Relaxed structures: Fm-3m TiN(100) on P63/mmc Sm(0001)

15 cells of TiN(100) on 12 of Sm(0001), with [035] along [1-100]; the film is strained by +2.9% and −0.9% in the plane and −0.1% along its normal. The learned potential PET-MAD placed the film on the substrate, for up to three pairs of terminations. DFT then relaxed up to 6 Å on each side of the interface, with the rest of the substrate held and the rest of the film rigid, and the same atoms of each slab alone.

The interface (90 N, 48 Sm and 90 Ti atoms), relaxed in r2SCAN+rVV10:
228
Lattice="0 12.5793 0 -10.894 -6.2897 0 0 0 35.84" pbc="T T F"
Sm -10.892 -4.201 7.059
Sm -9.077 -1.056 7.059
Sm -5.445 -1.056 7.059
Sm -10.892 2.089 7.059
Sm -7.261 2.089 7.059
Sm -3.63 2.089 7.059
Sm -9.077 5.234 7.059
Sm -5.445 5.233 7.059
Sm -1.814 5.234 7.059
Sm -7.261 8.378 7.059
Sm -3.63 8.378 7.059
Sm -1.814 11.523 7.059
Sm -9.073 -3.144 9.844
Sm -10.889 0.001 9.844
Sm -7.257 0.001 9.844
Sm -3.626 0.001 9.844
Sm -9.073 3.146 9.844
Sm -5.442 3.146 9.844
Sm -1.81 3.146 9.844
Sm -10.889 6.291 9.844
Sm -7.257 6.291 9.844
Sm -3.626 6.291 9.844
Sm -5.442 9.436 9.844
Sm -1.81 9.436 9.844
Sm -5.477 1.037 12.605
Sm -7.297 4.192 12.606
Sm -7.247 -2.181 12.682
Sm -10.765 -2.022 12.749
Sm -1.852 1.185 12.669
Sm -5.354 7.263 12.67
Sm -0.074 10.566 12.676
Sm -3.718 -2 12.784
Sm -8.902 1.158 12.755
Sm -9.042 7.242 12.781
Sm -1.697 7.436 12.752
Sm -3.739 4.141 13.106
Sm -10.464 0.246 15.711
Sm -8.621 -3.802 15.791
Sm -7.18 -0.831 15.808
Sm -0.619 0.402 15.821
Sm -3.927 0.994 15.753
Sm -6.896 2.304 15.786
Sm -9.744 3.634 15.808
Sm -1.042 3.593 15.845
Sm -6.531 5.524 15.752
Sm -2.842 6.742 15.845
Sm -5.405 8.691 15.823
Sm -2.145 10.154 15.791
N -4.758 -1.504 18.149
N -8.413 -3.602 18.23
N -7.627 -0.667 18.218
N -10.542 0.194 18.193
N -4.003 1.416 18.189
N -6.909 2.289 18.234
N -9.828 3.148 18.219
N -0.426 3.539 18.232
N -3.263 4.392 18.2
N -6.21 5.242 18.186
N -9.118 6.048 18.15
N -2.587 7.278 18.234
N -1.868 10.223 18.23
Ti -9.48 -1.705 18.333
N -1.089 0.57 18.253
Ti -8.731 1.24 18.335
Ti -5.04 3.367 18.325
N -5.487 8.19 18.253
Ti -0.76 8.354 18.332
Ti -10.212 -4.637 18.406
Ti -6.58 -2.542 18.407
Ti -2.921 -0.482 18.386
Ti -5.821 0.394 18.382
Ti -2.221 2.45 18.389
Ti -8.003 4.183 18.382
Ti -1.466 5.432 18.399
Ti -4.424 6.267 18.388
Ti -7.315 7.128 18.386
Ti -3.664 9.179 18.406
Ti -0.032 11.28 18.407
N -10.202 -4.639 20.395
Ti -8.392 -3.575 20.384
N -6.572 -2.537 20.396
N -9.472 -1.699 20.358
Ti -4.751 -1.496 20.4
Ti -7.66 -0.641 20.363
N -2.934 -0.456 20.384
Ti -10.549 0.187 20.364
N -5.836 0.397 20.381
Ti -1.123 0.593 20.39
N -8.733 1.236 20.355
Ti -4.026 1.44 20.37
Ti -6.911 2.288 20.354
N -2.207 2.481 20.386
Ti -9.822 3.104 20.362
N -5.106 3.331 20.351
Ti -0.395 3.537 20.374
N -8.011 4.165 20.381
Ti -3.287 4.378 20.395
Ti -6.202 5.21 20.369
N -1.478 5.425 20.392
Ti -9.107 6.05 20.401
N -4.391 6.266 20.385
N -7.298 7.104 20.384
Ti -2.57 7.307 20.374
Ti -5.486 8.149 20.39
N -0.75 8.354 20.358
N -3.661 9.191 20.395
Ti -1.836 10.229 20.384
N -0.025 11.286 20.397
Ti -10.197 -4.639 22.472
N -8.383 -3.589 22.498
Ti -6.567 -2.539 22.468
Ti -9.47 -1.703 22.464
N -4.749 -1.495 22.5
N -7.656 -0.654 22.491
Ti -2.933 -0.449 22.467
N -10.555 0.184 22.488
Ti -5.836 0.395 22.462
N -1.118 0.6 22.501
Ti -8.741 1.232 22.464
N -4.021 1.44 22.493
N -6.924 2.279 22.487
Ti -2.212 2.493 22.468
N -9.83 3.113 22.491
Ti -5.108 3.329 22.46
N -0.39 3.538 22.497
Ti -8.013 4.163 22.461
N -3.294 4.376 22.498
N -6.199 5.213 22.492
Ti -1.476 5.424 22.467
N -9.105 6.051 22.5
Ti -4.382 6.256 22.468
Ti -7.292 7.1 22.466
N -2.567 7.309 22.497
N -5.475 8.147 22.5
Ti -0.752 8.357 22.465
Ti -3.659 9.195 22.472
N -1.842 10.241 22.498
Ti -0.022 11.288 22.469
N -10.194 -4.641 24.57
Ti -8.38 -3.591 24.598
N -6.562 -2.545 24.57
N -9.467 -1.706 24.57
Ti -4.749 -1.494 24.598
Ti -7.654 -0.655 24.598
N -2.931 -0.448 24.57
Ti -10.559 0.183 24.598
N -5.836 0.39 24.57
Ti -1.117 0.603 24.598
N -8.741 1.229 24.57
Ti -4.022 1.441 24.598
Ti -6.927 2.28 24.598
N -2.205 2.487 24.57
Ti -9.832 3.118 24.598
N -5.11 3.326 24.57
Ti -0.391 3.538 24.598
N -8.015 4.164 24.57
Ti -3.296 4.376 24.598
Ti -6.201 5.215 24.598
N -1.478 5.422 24.57
Ti -9.106 6.054 24.598
N -4.383 6.261 24.57
N -7.288 7.099 24.57
Ti -2.57 7.312 24.598
Ti -5.475 8.15 24.598
N -0.752 8.357 24.57
N -3.657 9.196 24.57
Ti -1.843 10.247 24.598
N -0.026 11.293 24.57
Ti -10.195 -4.642 26.673
N -8.378 -3.594 26.694
Ti -6.564 -2.545 26.673
Ti -9.469 -1.707 26.673
N -4.747 -1.497 26.694
N -7.652 -0.659 26.694
Ti -2.933 -0.449 26.673
N -10.557 0.18 26.694
Ti -5.838 0.39 26.673
N -1.115 0.599 26.694
Ti -8.743 1.229 26.673
N -4.021 1.438 26.694
N -6.926 2.277 26.694
Ti -2.207 2.487 26.673
N -9.831 3.115 26.694
Ti -5.112 3.325 26.673
N -0.389 3.534 26.694
Ti -8.017 4.164 26.673
N -3.294 4.373 26.694
N -6.199 5.212 26.694
Ti -1.48 5.422 26.673
N -9.104 6.05 26.694
Ti -4.385 6.26 26.673
Ti -7.29 7.099 26.673
N -2.568 7.308 26.694
N -5.473 8.147 26.694
Ti -0.754 8.357 26.673
Ti -3.659 9.196 26.673
N -1.842 10.243 26.694
Ti -0.028 11.292 26.673
Ti -8.378 -3.594 28.666
Ti -4.747 -1.497 28.666
Ti -7.652 -0.659 28.666
Ti -10.557 0.18 28.666
Ti -1.115 0.599 28.666
Ti -4.021 1.438 28.666
Ti -6.926 2.276 28.666
Ti -9.831 3.115 28.666
Ti -0.389 3.534 28.666
Ti -3.294 4.373 28.666
Ti -6.199 5.212 28.666
Ti -9.104 6.05 28.666
Ti -2.568 7.308 28.666
Ti -5.473 8.147 28.666
Ti -1.842 10.243 28.666
N -10.193 -4.641 28.839
N -6.562 -2.544 28.839
N -9.467 -1.705 28.839
N -2.931 -0.448 28.839
N -5.836 0.391 28.839
N -8.741 1.23 28.839
N -2.204 2.488 28.839
N -5.11 3.326 28.839
N -8.015 4.165 28.839
N -1.478 5.423 28.839
N -4.383 6.261 28.839
N -7.288 7.1 28.839
N -0.752 8.358 28.839
N -3.657 9.197 28.839
N -0.026 11.293 28.839

The strained slab of Fm-3m TiN(100) alone (90 N and 90 Ti atoms), relaxed in r2SCAN+rVV10:
180
Lattice="0 12.5793 0 -10.894 -6.2897 0 0 0 24" pbc="T T F"
N -8.382 -3.594 6.701
N -4.75 -1.497 6.701
N -7.655 -0.658 6.701
N -10.56 0.18 6.701
N -1.119 0.6 6.701
N -4.024 1.438 6.701
N -6.929 2.277 6.701
N -9.834 3.115 6.701
N -0.393 3.535 6.701
N -3.298 4.373 6.701
N -6.203 5.212 6.701
N -9.108 6.051 6.701
N -2.571 7.308 6.701
N -5.477 8.147 6.701
N -1.845 10.244 6.701
Ti -10.197 -4.642 6.868
Ti -6.566 -2.545 6.868
Ti -9.471 -1.707 6.868
Ti -2.935 -0.449 6.868
Ti -5.839 0.39 6.867
Ti -8.745 1.228 6.867
Ti -2.208 2.486 6.867
Ti -5.114 3.325 6.867
Ti -8.018 4.163 6.867
Ti -1.482 5.422 6.867
Ti -4.387 6.26 6.867
Ti -7.292 7.099 6.867
Ti -0.756 8.357 6.867
Ti -3.661 9.195 6.867
Ti -0.03 11.292 6.867
N -10.197 -4.642 8.835
N -6.566 -2.545 8.835
N -9.471 -1.707 8.835
N -2.935 -0.449 8.835
N -5.84 0.39 8.835
N -8.745 1.228 8.835
N -2.208 2.486 8.835
N -5.113 3.325 8.835
N -8.018 4.163 8.835
N -1.482 5.422 8.835
N -4.387 6.26 8.835
N -7.292 7.099 8.835
N -0.756 8.357 8.835
N -3.661 9.195 8.835
N -0.029 11.292 8.835
Ti -8.381 -3.593 8.868
Ti -4.75 -1.497 8.869
Ti -7.655 -0.658 8.868
Ti -10.56 0.18 8.868
Ti -1.119 0.599 8.868
Ti -4.024 1.438 8.868
Ti -6.929 2.276 8.868
Ti -9.835 3.116 8.868
Ti -0.393 3.535 8.868
Ti -3.297 4.373 8.868
Ti -6.203 5.212 8.868
Ti -9.107 6.05 8.868
Ti -2.572 7.309 8.868
Ti -5.476 8.147 8.868
Ti -1.845 10.244 8.868
Ti -10.197 -4.642 10.923
Ti -6.565 -2.546 10.923
Ti -9.47 -1.707 10.924
Ti -2.934 -0.449 10.923
Ti -5.839 0.39 10.923
Ti -8.744 1.228 10.923
Ti -2.208 2.486 10.923
Ti -5.113 3.325 10.923
Ti -8.018 4.164 10.923
Ti -1.482 5.421 10.923
Ti -4.386 6.26 10.923
Ti -7.292 7.098 10.923
Ti -0.755 8.357 10.923
Ti -3.661 9.195 10.923
Ti -0.029 11.292 10.923
N -8.381 -3.594 10.975
N -4.75 -1.497 10.975
N -7.655 -0.658 10.975
N -10.56 0.18 10.975
N -1.119 0.599 10.975
N -4.024 1.438 10.975
N -6.928 2.276 10.975
N -9.834 3.115 10.975
N -0.392 3.534 10.975
N -3.297 4.373 10.975
N -6.202 5.212 10.975
N -9.107 6.05 10.975
N -2.571 7.309 10.975
N -5.476 8.146 10.975
N -1.845 10.243 10.975
N -10.196 -4.643 13.041
N -6.564 -2.546 13.041
N -9.47 -1.708 13.041
N -2.933 -0.45 13.041
N -5.838 0.389 13.041
N -8.743 1.228 13.041
N -2.207 2.486 13.041
N -5.112 3.324 13.041
N -8.017 4.163 13.041
N -1.481 5.421 13.041
N -4.386 6.259 13.041
N -7.291 7.098 13.041
N -0.754 8.356 13.041
N -3.659 9.194 13.041
N -0.028 11.291 13.041
Ti -8.382 -3.592 13.069
Ti -4.751 -1.495 13.069
Ti -7.656 -0.657 13.069
Ti -10.561 0.182 13.069
Ti -1.119 0.601 13.069
Ti -4.025 1.44 13.069
Ti -6.93 2.278 13.069
Ti -9.835 3.117 13.069
Ti -0.393 3.536 13.069
Ti -3.298 4.375 13.069
Ti -6.203 5.214 13.069
Ti -9.108 6.052 13.069
Ti -2.572 7.31 13.069
Ti -5.477 8.149 13.069
Ti -1.846 10.245 13.069
Ti -10.198 -4.643 15.144
Ti -6.566 -2.547 15.144
Ti -9.472 -1.708 15.144
Ti -2.935 -0.45 15.144
Ti -5.84 0.389 15.144
Ti -8.745 1.227 15.144
Ti -2.209 2.485 15.144
Ti -5.114 3.324 15.144
Ti -8.019 4.162 15.144
Ti -1.482 5.42 15.144
Ti -4.388 6.259 15.144
Ti -7.293 7.098 15.144
Ti -0.756 8.355 15.144
Ti -3.661 9.194 15.144
Ti -0.03 11.291 15.144
N -8.38 -3.595 15.164
N -4.749 -1.499 15.164
N -7.654 -0.66 15.164
N -10.559 0.178 15.164
N -1.118 0.598 15.164
N -4.023 1.436 15.164
N -6.928 2.275 15.164
N -9.833 3.114 15.164
N -0.391 3.533 15.164
N -3.296 4.372 15.164
N -6.202 5.21 15.164
N -9.107 6.049 15.164
N -2.57 7.307 15.164
N -5.475 8.146 15.164
N -1.844 10.242 15.164
Ti -8.38 -3.595 17.136
Ti -4.749 -1.499 17.136
Ti -7.654 -0.66 17.136
Ti -10.559 0.178 17.136
Ti -1.118 0.598 17.136
Ti -4.023 1.436 17.136
Ti -6.928 2.275 17.136
Ti -9.833 3.114 17.136
Ti -0.392 3.533 17.136
Ti -3.297 4.372 17.136
Ti -6.202 5.21 17.136
Ti -9.107 6.049 17.136
Ti -2.57 7.307 17.136
Ti -5.475 8.145 17.136
Ti -1.844 10.242 17.136
N -10.196 -4.642 17.309
N -6.564 -2.546 17.309
N -9.47 -1.707 17.309
N -2.933 -0.449 17.309
N -5.838 0.39 17.309
N -8.743 1.228 17.309
N -2.207 2.486 17.309
N -5.112 3.325 17.309
N -8.017 4.163 17.309
N -1.48 5.421 17.309
N -4.386 6.26 17.309
N -7.291 7.099 17.309
N -0.754 8.357 17.309
N -3.659 9.195 17.309
N -0.028 11.292 17.309
